Relaxed crystal structures

MnSi2O6 (P42/mnm), relaxed in r2SCAN+U:
{"group": "P4_2/mnm", "cell": {"a": 4.255, "c": 8.222}, "sites": [["Mn", "2a", 0, 0, 0], ["Si", "4e", 0, 0, 0.3327], ["O", "4f", 0.3149, 0.3149, 0], ["O", "8j", 0.3016, 0.3016, 0.3247]]}
